Relaxed structures from a DFT study of an adlayer of acac on Al/Co-terminated CoAl(110)

They can include metastable forms and reference structures, such as a clean host or a free molecule. Learned potentials proposed many of the starting structures, and made any amorphous part.

A slab (Al56C25Co56H35O10), relaxed in rev-vdW-DF2 with the first 56 atoms held:
182
Lattice="13.9062 0 0 -4.6354 11.472 0 0 0 27.5" pbc="T T F"
Al 0 0 6
Al 6.953 0 6
Co 4.635 0.819 6
Co 11.589 0.819 6
Al 2.318 1.639 6
Al 9.271 1.639 6
Co 0 2.458 6
Co 6.953 2.458 6
Al 4.635 3.278 6
Al 11.589 3.278 6
Co 2.318 4.097 6
Co 9.271 4.097 6
Al 0 4.917 6
Al 6.953 4.917 6
Co -2.318 5.736 6
Co 4.635 5.736 6
Al 2.318 6.555 6
Al 9.271 6.555 6
Co 0 7.375 6
Co 6.953 7.375 6
Al -2.318 8.194 6
Al 4.635 8.194 6
Co 2.318 9.014 6
Co 9.271 9.014 6
Al 0 9.833 6
Al 6.953 9.833 6
Co -2.318 10.653 6
Co 4.635 10.653 6
Al 3.477 0 8.007
Al 10.43 0 8.007
Co 1.159 0.819 8.007
Co 8.112 0.819 8.007
Al 5.794 1.639 8.007
Al 12.747 1.639 8.007
Co 3.477 2.458 8.007
Co 10.43 2.458 8.007
Al 1.159 3.278 8.007
Al 8.112 3.278 8.007
Co -1.159 4.097 8.007
Co 5.794 4.097 8.007
Al 3.477 4.917 8.007
Al 10.43 4.917 8.007
Co 1.159 5.736 8.007
Co 8.112 5.736 8.007
Al -1.159 6.555 8.007
Al 5.794 6.555 8.007
Co 3.477 7.375 8.007
Co 10.43 7.375 8.007
Al 1.159 8.194 8.007
Al 8.112 8.194 8.007
Co -1.159 9.014 8.007
Co 5.794 9.014 8.007
Al -3.477 9.833 8.007
Al 3.477 9.833 8.007
Co 1.159 10.653 8.007
Co 8.112 10.653 8.007
Al 13.903 0.005 10.011
Co 11.6 0.815 10.005
Al 9.264 1.635 9.953
Co -0.012 2.479 10.018
Al 4.656 3.253 10.04
Al 11.583 3.288 10.002
Co 2.328 4.113 9.972
Co 9.262 4.084 10.046
Al 0.018 4.933 10.011
Al 6.936 4.883 9.998
Co 4.641 5.738 9.982
Co 11.585 5.715 10.048
Al 9.25 6.526 9.978
Al 2.327 6.573 10.006
Co 0.003 7.384 10.015
Co 6.943 7.373 9.982
Al -2.334 8.191 9.978
Al 4.655 8.176 10.018
Co 9.289 9.009 10.043
Al -0.013 9.837 9.975
Al 6.976 9.817 10.005
Co 4.679 10.619 9.975
Al 2.336 11.452 9.972
Co 4.655 0.806 10.061
Al 2.33 1.645 10.053
Co 6.957 2.431 10.057
Co 2.332 8.974 10.053
Co -2.334 10.678 10.072
Co 8.248 0.669 11.845
Co 10.439 2.333 11.838
Co -1.149 8.927 11.829
Co 1.266 5.718 11.946
Co 8.066 5.681 11.87
Co 10.428 7.255 11.936
Co 1.213 10.536 11.855
Co 1.128 0.744 11.966
Al 1.205 3.298 12.019
Co -1.085 4.033 12.003
Al 3.515 4.94 11.976
Al 8.136 8.127 12.014
Co 5.91 8.937 12.02
Al 3.604 9.779 11.991
Co 8.156 10.624 12.048
Al 5.876 11.432 12.024
Al 5.901 1.444 12.127
Al 12.747 1.7 12.07
Co 3.433 2.576 12.051
Co 5.77 4.159 12.06
Al -1.185 6.529 12.053
Al 5.806 6.519 12.054
Co 3.493 7.335 12.102
Al 3.491 0.035 12.172
Al 8.071 3.212 12.167
Al 10.404 4.861 12.156
Al 1.026 8.155 12.195
Al -3.447 9.787 12.205
O 9.605 8.368 13.333
O 9.738 3.474 13.421
O -1.936 5.088 13.411
O 6.988 2.233 13.525
O -1.995 9.783 13.516
O 4.69 0.767 13.551
O -0.152 1.123 13.578
O 1.277 6.893 13.609
O 1.27 9.508 13.598
C 3.954 1.982 13.829
C 4.73 3.228 13.809
C 6.186 3.418 13.821
C 7.271 11.055 13.845
C 2.646 6.937 13.873
C 8.748 11.269 13.869
C 10.329 7.343 13.994
C 3.252 8.295 13.99
O 6.105 8.991 14.014
C -1.321 4.013 14.076
H 8.541 6.129 14.117
H 11.444 0.539 14.174
C 2.429 9.442 14.22
H 4.246 3.992 14.417
C 10.373 2.828 14.466
H 0.45 5.18 14.498
H 4.201 8.307 14.527
H 9.086 1.125 14.596
C -1.776 8.987 14.617
C 6.659 9.949 14.609
C 11.678 3.084 14.741
H 2.256 1.056 14.801
H 2.664 5.001 14.844
C 9.397 6.427 14.754
C -2.46 7.828 14.795
H 7.794 4.34 14.949
C 3.027 1.805 15.006
C 6.72 4.14 15.038
C -0.166 4.408 14.963
C 3.022 6.024 15.021
H -3.336 10.887 14.972
H 2.308 11.453 14.96
H 9.921 5.522 15.095
C 9.491 10.761 15.083
H 2.516 2.749 15.241
H 0.446 3.52 15.179
H 6.209 5.104 15.171
H 4.109 6.019 15.182
H -0.173 10.283 15.2
C 9.529 1.889 15.258
H 9.286 9.704 15.288
C 2.718 10.476 15.259
H 3.796 10.565 15.444
H 12.124 2.519 15.563
H 8.998 6.945 15.65
H 8.688 2.407 15.742
H -2.192 7.219 15.663
C -0.868 9.571 15.654
H 3.609 1.491 15.895
H 6.553 3.524 15.943
H -0.551 4.796 15.926
H 2.533 6.39 15.943
H 10.133 1.4 16.035
H 9.175 11.362 15.955
C 6.607 9.95 16.113
H -0.306 8.779 16.172
H 2.236 10.178 16.21
H -1.465 10.112 16.411
H 7.341 9.224 16.504
H 5.616 9.624 16.462
H 6.85 10.933 16.536

A slab (Al56C25Co56H35O10), relaxed in rev-vdW-DF2 with the first 56 atoms held:
182
Lattice="13.9062 0 0 -4.6354 11.472 0 0 0 27.5" pbc="T T F"
Al 0 0 6
Al 6.953 0 6
Co 4.635 0.819 6
Co 11.589 0.819 6
Al 2.318 1.639 6
Al 9.271 1.639 6
Co 0 2.458 6
Co 6.953 2.458 6
Al 4.635 3.278 6
Al 11.589 3.278 6
Co 2.318 4.097 6
Co 9.271 4.097 6
Al 0 4.917 6
Al 6.953 4.917 6
Co -2.318 5.736 6
Co 4.635 5.736 6
Al 2.318 6.555 6
Al 9.271 6.555 6
Co 0 7.375 6
Co 6.953 7.375 6
Al -2.318 8.194 6
Al 4.635 8.194 6
Co 2.318 9.014 6
Co 9.271 9.014 6
Al 0 9.833 6
Al 6.953 9.833 6
Co -2.318 10.653 6
Co 4.635 10.653 6
Al 3.477 0 8.007
Al 10.43 0 8.007
Co 1.159 0.819 8.007
Co 8.112 0.819 8.007
Al 5.794 1.639 8.007
Al 12.747 1.639 8.007
Co 3.477 2.458 8.007
Co 10.43 2.458 8.007
Al 1.159 3.278 8.007
Al 8.112 3.278 8.007
Co -1.159 4.097 8.007
Co 5.794 4.097 8.007
Al 3.477 4.917 8.007
Al 10.43 4.917 8.007
Co 1.159 5.736 8.007
Co 8.112 5.736 8.007
Al -1.159 6.555 8.007
Al 5.794 6.555 8.007
Co 3.477 7.375 8.007
Co 10.43 7.375 8.007
Al 1.159 8.194 8.007
Al 8.112 8.194 8.007
Co -1.159 9.014 8.007
Co 5.794 9.014 8.007
Al -3.477 9.833 8.007
Al 3.477 9.833 8.007
Co 1.159 10.653 8.007
Co 8.112 10.653 8.007
Al 9.264 1.644 9.941
Al -2.346 8.184 9.943
Al 0.004 0.016 9.973
Co 11.6 0.822 9.99
Al 2.305 1.625 10.02
Co -0.018 2.483 10.019
Al 4.678 3.277 10.036
Al 11.581 3.292 10.001
Co 2.34 4.09 10.001
Co 9.263 4.088 10.044
Al 0.022 4.931 10.014
Al 6.934 4.9 9.993
Co 11.587 5.713 10.045
Co 4.627 5.752 9.998
Al 9.254 6.533 9.993
Al 2.321 6.568 10.007
Co -0.009 7.383 10.003
Co 6.946 7.4 10.035
Al 4.65 8.188 10.021
Co 2.327 8.97 10.035
Co 9.278 9.001 10.047
Al 6.971 9.816 9.999
Al 0.024 9.855 9.997
Co 4.678 10.616 9.977
Al 2.32 11.452 9.976
Co 4.641 0.827 10.083
Co 6.951 2.452 10.079
Co -2.327 10.675 10.058
Co 8.214 0.728 11.81
Co 10.422 2.356 11.838
Co -1.192 8.905 11.768
Co 1.098 0.77 11.945
Co 8.055 5.683 11.863
Co 10.487 7.285 11.937
Co 8.173 10.654 11.928
Al 10.479 0.009 11.988
Co 3.464 2.493 11.987
Al 1.207 3.287 12.023
Co -1.077 4.024 12.004
Al 3.507 4.937 12.005
Co 1.281 5.707 11.952
Al -1.178 6.505 12.049
Al 5.781 6.565 12.034
Al 3.575 9.809 11.967
Co 1.298 10.613 12.02
Al 12.714 1.699 12.085
Co 5.75 4.22 12.115
Co 3.485 7.369 12.098
Al 0.984 8.14 12.119
Al 8.169 8.136 12.131
Co 5.878 9.054 12.083
Al -3.465 9.83 12.147
Al -1.17 11.433 12.145
Al 5.918 1.522 12.193
Al 8.078 3.218 12.204
Al 10.392 4.88 12.155
O 9.763 8.44 13.321
O 4.374 1.342 13.4
O 9.749 3.501 13.438
O -1.925 5.098 13.399
O -1.915 9.964 13.439
O 0.901 9.469 13.544
O -0.25 1.038 13.58
O 1.299 6.944 13.575
O 7.043 8.424 13.64
O 6.903 2.364 13.657
C 7.219 10.886 13.69
C 3.127 8.55 13.762
C 2.196 9.766 13.81
C 8.658 11.168 13.829
C 3.852 2.546 13.907
C 6.259 3.611 13.929
C 4.81 3.662 13.919
C 2.625 7.185 13.922
H 11.243 0.279 14.034
C 10.531 7.473 14.004
C 6.538 9.616 14.043
C -1.31 4.04 14.085
H 8.78 6.234 14.225
H 4.022 8.727 14.352
C 10.391 2.857 14.481
H 4.424 4.499 14.505
H 0.518 5.148 14.468
H 9.029 1.227 14.599
C -1.698 9.257 14.609
H 2.11 1.64 14.794
C 11.696 3.111 14.751
C 9.651 6.553 14.821
C -2.283 8.049 14.794
H 6.409 0.099 14.926
H 8.008 4.46 14.903
C 6.927 4.378 15.049
C -0.17 4.466 14.975
C 2.411 10.68 14.991
H -3.485 10.818 15.042
H 3.451 11.018 15.028
C 2.913 2.344 15.06
H 2.75 5.379 15.097
H 6.515 5.396 15.122
H 10.207 5.662 15.147
C 9.338 10.669 15.082
C 3.042 6.435 15.161
H -0.265 10.725 15.235
C 9.547 1.924 15.278
H 0.371 3.572 15.312
H 4.125 6.506 15.334
H 9.125 9.614 15.287
H 2.457 3.296 15.36
C 5.917 9.542 15.417
H 12.146 2.532 15.56
H 5.401 8.589 15.592
H 5.236 10.377 15.622
H 9.281 7.076 15.725
H -2.024 7.51 15.709
C -0.94 9.984 15.673
H 8.761 2.458 15.835
H 3.47 1.947 15.931
H -0.574 4.975 15.873
H 2.191 10.134 15.928
H 8.951 11.277 15.923
H 10.167 1.365 15.992
H 6.747 3.855 16.008
H 2.52 6.867 16.036
H 6.739 9.603 16.156
H -0.357 9.28 16.285
H -1.64 10.513 16.343

A slab (Al56C30Co56H42O12), relaxed in rev-vdW-DF2 with the first 56 atoms held:
196
Lattice="13.9062 0 0 -4.6354 11.472 0 0 0 27.5" pbc="T T F"
Al 0 0 6
Al 6.953 0 6
Co 4.635 0.819 6
Co 11.589 0.819 6
Al 2.318 1.639 6
Al 9.271 1.639 6
Co 0 2.458 6
Co 6.953 2.458 6
Al 4.635 3.278 6
Al 11.589 3.278 6
Co 2.318 4.097 6
Co 9.271 4.097 6
Al 0 4.917 6
Al 6.953 4.917 6
Co -2.318 5.736 6
Co 4.635 5.736 6
Al 2.318 6.555 6
Al 9.271 6.555 6
Co 0 7.375 6
Co 6.953 7.375 6
Al -2.318 8.194 6
Al 4.635 8.194 6
Co 2.318 9.014 6
Co 9.271 9.014 6
Al 0 9.833 6
Al 6.953 9.833 6
Co -2.318 10.653 6
Co 4.635 10.653 6
Al 3.477 0 8.007
Al 10.43 0 8.007
Co 1.159 0.819 8.007
Co 8.112 0.819 8.007
Al 5.794 1.639 8.007
Al 12.747 1.639 8.007
Co 3.477 2.458 8.007
Co 10.43 2.458 8.007
Al 1.159 3.278 8.007
Al 8.112 3.278 8.007
Co -1.159 4.097 8.007
Co 5.794 4.097 8.007
Al 3.477 4.917 8.007
Al 10.43 4.917 8.007
Co 1.159 5.736 8.007
Co 8.112 5.736 8.007
Al -1.159 6.555 8.007
Al 5.794 6.555 8.007
Co 3.477 7.375 8.007
Co 10.43 7.375 8.007
Al 1.159 8.194 8.007
Al 8.112 8.194 8.007
Co -1.159 9.014 8.007
Co 5.794 9.014 8.007
Al -3.477 9.833 8.007
Al 3.477 9.833 8.007
Co 1.159 10.653 8.007
Co 8.112 10.653 8.007
Al 9.287 1.635 9.94
Co 4.64 0.802 9.991
Co 11.598 0.8 9.996
Al 2.322 1.61 10.019
Co 0.041 2.46 10.004
Co 6.99 2.472 9.997
Al 4.643 3.263 9.997
Al 11.61 3.261 9.979
Co 9.293 4.092 10.035
Al 0.032 4.945 10.008
Al 6.967 4.941 10
Co 4.605 5.734 10.043
Co 11.587 5.709 10.021
Al 9.28 6.54 10.015
Co -0.013 7.38 9.959
Co 6.946 7.368 9.953
Al -2.346 8.182 9.992
Al 4.618 8.196 10.033
Co 2.313 9.023 10.044
Co 9.255 9.016 10.018
Al 6.929 9.85 9.989
Al -0.035 9.855 10.017
Co -2.336 10.662 10.047
Co 4.62 10.683 9.999
Al 2.293 11.45 10.039
Al 9.267 11.458 10.027
Co 2.332 4.081 10.053
Al 2.328 6.563 10.053
Co 10.499 2.226 11.83
Co 8.113 0.966 11.908
Co 3.586 2.213 11.92
Co -1.018 3.991 11.856
Co 5.901 4.049 11.881
Co -1.267 9.003 11.9
Co 5.859 9.022 11.9
Co 1.192 0.75 11.989
Al 5.854 1.643 11.975
Al 12.799 1.614 12.031
Co 1.09 5.902 12.023
Co 8.027 5.862 11.995
Co 10.374 7.428 11.98
Al 8.062 8.232 11.993
Al 1.025 8.285 11.974
Co 7.953 10.71 11.984
Al 8.172 3.35 12.114
Al 3.517 4.635 12.104
Al 10.551 4.672 12.099
Al -1.226 6.519 12.083
Al 5.736 6.573 12.068
Co 3.396 7.46 12.134
Al 3.68 9.92 12.06
Co 0.994 10.697 12.117
Al 1.214 3.263 12.158
Al -3.568 9.823 12.177
Al -1.271 11.323 12.849
O 4.677 5.329 13.429
Al 6.036 11.109 13.434
O 4.154 11.424 13.383
O 9.324 4.084 13.509
O 11.615 5.473 13.489
O 2.255 4.057 13.553
O 2.936 9.202 13.562
C 9.377 6.539 13.72
C 10.841 6.677 13.727
O 9.096 9.772 13.725
C 7.666 0.655 13.836
C 1.6 5.308 13.816
C 8.583 5.301 13.775
C 2.499 6.45 13.844
C 3.961 6.525 13.799
C 1.736 9.875 13.845
O 0.874 1.261 13.856
O 3.651 1.61 13.86
C 1.787 11.333 13.887
O 11.004 1.326 14.283
H 8.9 7.326 14.301
H 2.096 7.263 14.439
H 5.711 0.304 14.592
O -1.729 10.634 14.576
H -0.167 4.476 14.734
H 5.676 7.473 14.721
H -1.402 7.638 14.704
H 8.68 2.299 14.825
H 5.1 3.557 14.768
H 6.938 4.359 14.816
H 0.451 8.337 14.781
C 0.601 5.232 14.942
C -2.472 7.453 14.874
C 7.861 1.595 14.991
C 7.69 5.14 14.979
C 4.634 7.214 14.962
H -2.941 8.437 14.965
C 1.038 9.23 15.033
C 8.919 10.1 14.994
C 0.529 1.029 15.061
C 3.902 1.827 15.111
H 6.94 2.174 15.135
H 11.863 3.57 15.122
H 0.088 6.194 15.066
O 5.833 10.319 15.134
H 7.156 6.074 15.195
H 4.119 8.152 15.196
H 7.514 8.521 15.381
C 10.99 1.653 15.536
C 4.41 3.164 15.527
H 0.374 9.944 15.518
H 3.579 3.888 15.552
C 9.218 11.315 15.575
H 1.507 2.828 15.688
H 10.23 3.622 15.729
H 4.627 6.544 15.844
H -2.586 6.891 15.824
H 1.816 8.945 15.765
C -1.508 11.052 15.783
H 8.041 1.022 15.92
C 11.193 3.098 15.854
H 8.292 4.871 15.871
H 1.105 4.988 15.898
C 8.361 9.016 15.879
C 3.68 0.827 16.075
C 0.741 2.142 16.058
H 9.126 8.254 16.096
H -0.189 2.713 16.196
C 5.754 10.863 16.298
H 4.89 3.123 16.514
C 10.713 0.728 16.554
H 8.986 11.373 16.64
H -1.284 9.165 16.796
H 8.02 9.427 16.837
H 11.548 3.249 16.882
H -2.908 9.858 16.882
C -1.839 10.109 16.909
H 1.036 1.742 17.038
H 3.882 1.076 17.117
H 5.678 8.978 17.33
H 4.148 9.858 17.263
C 5.236 9.981 17.399
H 10.672 1.089 17.581
H -1.599 10.551 17.885
H 5.416 10.407 18.394

A slab (Al56C30Co56H42O12), relaxed in rev-vdW-DF2 with the first 56 atoms held:
196
Lattice="13.9062 0 0 -4.6354 11.472 0 0 0 27.5" pbc="T T F"
Al 0 0 6
Al 6.953 0 6
Co 4.635 0.819 6
Co 11.589 0.819 6
Al 2.318 1.639 6
Al 9.271 1.639 6
Co 0 2.458 6
Co 6.953 2.458 6
Al 4.635 3.278 6
Al 11.589 3.278 6
Co 2.318 4.097 6
Co 9.271 4.097 6
Al 0 4.917 6
Al 6.953 4.917 6
Co -2.318 5.736 6
Co 4.635 5.736 6
Al 2.318 6.555 6
Al 9.271 6.555 6
Co 0 7.375 6
Co 6.953 7.375 6
Al -2.318 8.194 6
Al 4.635 8.194 6
Co 2.318 9.014 6
Co 9.271 9.014 6
Al 0 9.833 6
Al 6.953 9.833 6
Co -2.318 10.653 6
Co 4.635 10.653 6
Al 3.477 0 8.007
Al 10.43 0 8.007
Co 1.159 0.819 8.007
Co 8.112 0.819 8.007
Al 5.794 1.639 8.007
Al 12.747 1.639 8.007
Co 3.477 2.458 8.007
Co 10.43 2.458 8.007
Al 1.159 3.278 8.007
Al 8.112 3.278 8.007
Co -1.159 4.097 8.007
Co 5.794 4.097 8.007
Al 3.477 4.917 8.007
Al 10.43 4.917 8.007
Co 1.159 5.736 8.007
Co 8.112 5.736 8.007
Al -1.159 6.555 8.007
Al 5.794 6.555 8.007
Co 3.477 7.375 8.007
Co 10.43 7.375 8.007
Al 1.159 8.194 8.007
Al 8.112 8.194 8.007
Co -1.159 9.014 8.007
Co 5.794 9.014 8.007
Al -3.477 9.833 8.007
Al 3.477 9.833 8.007
Co 1.159 10.653 8.007
Co 8.112 10.653 8.007
Al 9.287 1.632 9.933
Al 6.922 9.839 9.921
Co 4.645 0.801 9.998
Co 11.602 0.813 9.971
Al 2.321 1.603 10.031
Co 0.04 2.457 10.01
Co 6.994 2.47 9.999
Al 4.646 3.264 9.999
Al 11.611 3.258 9.979
Co 9.294 4.088 10.031
Al 0.03 4.939 10.014
Al 6.968 4.94 9.999
Co 4.606 5.74 10.05
Co 11.588 5.705 10.017
Al 9.284 6.544 10.025
Co -0.019 7.38 9.959
Co 6.946 7.366 9.956
Al -2.354 8.18 9.99
Al 4.618 8.197 10.05
Co 9.257 9.019 10.021
Al -0.039 9.857 10.025
Co 4.625 10.681 9.987
Al 2.3 11.448 10.041
Al 9.273 11.457 10.045
Co 2.334 4.078 10.054
Al 2.329 6.564 10.059
Co 2.309 9.019 10.052
Co -2.345 10.656 10.077
Co 10.506 2.199 11.816
Co 8.134 0.956 11.915
Co 3.595 2.217 11.923
Co -1.019 3.965 11.865
Co 5.908 4.055 11.882
Co -1.319 9.017 11.904
Co 5.921 9.083 11.882
Co 7.843 10.665 11.883
Co 1.199 0.749 12.04
Al 5.868 1.644 11.978
Co 8.033 5.847 11.988
Co 1.087 5.898 12.016
Co 10.384 7.446 12
Al 8.076 8.217 12.016
Al 0.992 8.287 11.983
Al 3.723 9.927 12.05
Al 12.803 1.567 12.05
Al 8.176 3.341 12.119
Al 3.526 4.644 12.1
Al 10.544 4.657 12.085
Al -1.226 6.514 12.071
Al 5.751 6.606 12.074
Co 1.032 10.692 12.119
Al 1.222 3.255 12.164
Co 3.378 7.468 12.164
Al -3.678 9.851 12.37
Al -1.234 11.323 12.865
O 4.707 5.334 13.415
O 11.635 5.442 13.445
O 4.218 11.42 13.387
O 2.276 4.066 13.544
O 9.331 4.087 13.505
O 2.995 9.186 13.542
Al 6.097 11.029 13.553
C 9.417 6.542 13.742
C 10.881 6.657 13.736
C 7.72 0.636 13.843
C 1.623 5.322 13.808
C 8.601 5.316 13.774
C 3.993 6.52 13.816
C 1.791 9.853 13.839
O 3.709 1.605 13.866
C 2.538 6.452 13.866
C 1.844 11.31 13.89
O 0.977 1.23 13.956
O 9.523 9.665 14.116
H 8.96 7.338 14.336
O 11.087 1.249 14.357
H 2.136 7.26 14.468
H 5.768 0.277 14.598
O -1.61 10.615 14.602
H -0.142 4.491 14.734
H 5.72 7.481 14.715
H -1.333 7.58 14.698
H 8.73 2.285 14.827
H 5.143 3.566 14.764
H 6.955 4.384 14.825
H 0.484 8.343 14.808
C 0.626 5.248 14.937
C -2.39 7.364 14.904
C 7.907 1.584 14.993
C 7.718 5.155 14.986
C 4.684 7.208 14.969
C 1.114 9.212 15.043
C 3.957 1.833 15.116
H 6.987 2.169 15.124
H 0.115 6.21 15.056
H -2.876 8.324 15.082
C 0.624 1.058 15.166
H 11.988 3.479 15.175
H 7.2 6.094 15.217
H 4.166 8.139 15.221
C 9.148 10.098 15.273
O 5.855 10.274 15.251
C 4.445 3.18 15.519
H 3.608 3.898 15.519
C 11.037 1.609 15.599
H 10.316 3.601 15.646
H 0.499 9.942 15.566
H 1.576 2.909 15.674
H 7.675 8.591 15.668
H 1.909 8.893 15.742
H 4.696 6.532 15.847
H -2.449 6.73 15.812
C -1.385 11.04 15.803
C 9.301 11.387 15.756
H 8.078 1.019 15.928
C 11.251 3.06 15.874
H 8.329 4.871 15.867
H 1.132 5.012 15.893
C 3.767 0.833 16.086
C 0.854 2.216 16.112
C 8.533 9.056 16.178
H -0.085 2.759 16.285
H 9.262 8.26 16.398
C 5.772 10.843 16.404
H 4.911 3.159 16.514
C 10.723 0.714 16.633
H -1.218 9.111 16.749
H 13.624 0.062 16.792
H 11.533 3.251 16.918
C -1.676 10.092 16.937
H -2.762 9.935 17.013
H 3.974 1.091 17.124
H 1.217 1.859 17.086
H 8.191 9.49 17.127
H 4.182 9.814 17.374
H 5.74 8.985 17.48
C 5.264 9.975 17.52
H 10.664 1.101 17.65
H -1.31 10.49 17.892
H 5.419 10.43 18.507

A slab (Al56C30Co56H42O12), relaxed in rev-vdW-DF2 with the first 56 atoms held:
196
Lattice="13.9062 0 0 -4.6354 11.472 0 0 0 27.5" pbc="T T F"
Al 0 0 6
Al 6.953 0 6
Co 4.635 0.819 6
Co 11.589 0.819 6
Al 2.318 1.639 6
Al 9.271 1.639 6
Co 0 2.458 6
Co 6.953 2.458 6
Al 4.635 3.278 6
Al 11.589 3.278 6
Co 2.318 4.097 6
Co 9.271 4.097 6
Al 0 4.917 6
Al 6.953 4.917 6
Co -2.318 5.736 6
Co 4.635 5.736 6
Al 2.318 6.555 6
Al 9.271 6.555 6
Co 0 7.375 6
Co 6.953 7.375 6
Al -2.318 8.194 6
Al 4.635 8.194 6
Co 2.318 9.014 6
Co 9.271 9.014 6
Al 0 9.833 6
Al 6.953 9.833 6
Co -2.318 10.653 6
Co 4.635 10.653 6
Al 3.477 0 8.007
Al 10.43 0 8.007
Co 1.159 0.819 8.007
Co 8.112 0.819 8.007
Al 5.794 1.639 8.007
Al 12.747 1.639 8.007
Co 3.477 2.458 8.007
Co 10.43 2.458 8.007
Al 1.159 3.278 8.007
Al 8.112 3.278 8.007
Co -1.159 4.097 8.007
Co 5.794 4.097 8.007
Al 3.477 4.917 8.007
Al 10.43 4.917 8.007
Co 1.159 5.736 8.007
Co 8.112 5.736 8.007
Al -1.159 6.555 8.007
Al 5.794 6.555 8.007
Co 3.477 7.375 8.007
Co 10.43 7.375 8.007
Al 1.159 8.194 8.007
Al 8.112 8.194 8.007
Co -1.159 9.014 8.007
Co 5.794 9.014 8.007
Al -3.477 9.833 8.007
Al 3.477 9.833 8.007
Co 1.159 10.653 8.007
Co 8.112 10.653 8.007
Al 9.287 1.633 9.934
Al 6.922 9.839 9.922
Co 4.645 0.801 9.998
Co 11.602 0.813 9.972
Al 2.321 1.603 10.031
Co 0.04 2.458 10.01
Co 6.993 2.471 9.999
Al 4.646 3.264 9.999
Al 11.611 3.258 9.979
Co 9.294 4.088 10.031
Al 0.031 4.939 10.014
Al 6.968 4.94 9.998
Co 4.605 5.74 10.05
Co 11.588 5.705 10.016
Al 9.284 6.544 10.025
Co -0.019 7.38 9.959
Co 6.946 7.366 9.956
Al -2.354 8.18 9.99
Al 4.618 8.198 10.05
Co 9.257 9.019 10.02
Al -0.039 9.857 10.025
Co 4.624 10.682 9.987
Al 2.299 11.448 10.041
Al 9.273 11.457 10.044
Co 2.334 4.079 10.054
Al 2.328 6.565 10.059
Co 2.309 9.019 10.052
Co -2.345 10.656 10.078
Co 10.506 2.2 11.817
Co 8.133 0.957 11.915
Co 3.594 2.219 11.923
Co -1.019 3.965 11.865
Co 5.907 4.055 11.882
Co -1.32 9.017 11.904
Co 5.918 9.082 11.883
Co 7.844 10.666 11.882
Co 1.199 0.75 12.039
Al 5.867 1.645 11.978
Al 12.803 1.568 12.05
Co 8.032 5.849 11.987
Co 1.086 5.9 12.017
Co 10.383 7.447 11.999
Al 8.075 8.219 12.015
Al 0.992 8.288 11.984
Al 8.175 3.341 12.118
Al 3.526 4.647 12.101
Al 10.543 4.658 12.084
Al -1.227 6.514 12.071
Al 5.75 6.607 12.073
Al 3.721 9.928 12.05
Co 1.031 10.693 12.119
Al 1.222 3.257 12.164
Co 3.378 7.469 12.163
Al -3.68 9.852 12.37
Al -1.235 11.324 12.863
O 4.706 5.336 13.418
O 11.632 5.445 13.443
O 4.216 11.423 13.387
O 2.274 4.069 13.545
O 9.328 4.089 13.504
O 2.994 9.189 13.544
Al 6.096 11.036 13.547
C 9.414 6.544 13.741
C 10.877 6.659 13.736
C 7.718 0.64 13.843
C 1.622 5.325 13.809
C 8.598 5.318 13.774
C 3.993 6.523 13.816
C 1.79 9.856 13.84
O 3.707 1.603 13.865
C 2.537 6.455 13.866
C 1.842 11.313 13.889
O 0.979 1.228 13.956
O 9.526 9.665 14.116
O 11.082 1.263 14.342
H 8.956 7.339 14.335
H 2.135 7.263 14.467
H 5.766 0.28 14.597
O -1.61 10.612 14.599
H -0.143 4.496 14.736
H 5.719 7.486 14.712
H -1.337 7.583 14.698
H 8.727 2.287 14.829
H 5.14 3.562 14.765
H 6.948 4.389 14.821
H 0.481 8.35 14.812
C 0.626 5.253 14.938
C -2.394 7.365 14.904
C 7.903 1.587 14.992
C 7.713 5.157 14.985
C 4.684 7.212 14.969
C 1.115 9.216 15.047
C 3.952 1.831 15.116
H 6.984 2.174 15.121
H 11.988 3.496 15.148
H 0.115 6.215 15.057
H -2.882 8.324 15.084
C 0.622 1.058 15.164
H 7.199 6.097 15.217
H 4.166 8.143 15.221
O 5.859 10.29 15.25
C 9.145 10.098 15.271
C 4.439 3.178 15.519
H 3.604 3.897 15.515
C 11.038 1.629 15.582
H 10.318 3.62 15.622
H 0.504 9.947 15.574
H 1.569 2.912 15.674
H 7.664 8.598 15.663
H 1.912 8.893 15.741
H 4.699 6.537 15.847
H -2.451 6.73 15.811
C -1.39 11.037 15.801
C 9.296 11.388 15.754
H 8.07 1.022 15.928
C 11.254 3.08 15.851
H 8.322 4.869 15.866
H 1.131 5.015 15.895
C 3.759 0.831 16.085
C 0.849 2.216 16.11
C 8.526 9.057 16.174
H -0.093 2.757 16.282
H 9.251 8.256 16.39
C 5.776 10.866 16.4
H 4.903 3.157 16.514
C 10.727 0.738 16.621
H -1.237 9.102 16.737
H 13.615 0.064 16.788
H 11.539 3.275 16.893
C -1.681 10.088 16.934
H -2.768 9.945 17.02
H 3.961 1.09 17.124
H 1.211 1.861 17.085
H 8.187 9.489 17.124
H 4.186 9.842 17.373
H 5.743 9.014 17.486
C 5.267 10.004 17.521
H 10.672 1.13 17.637
H -1.3 10.477 17.887
H 5.421 10.465 18.505
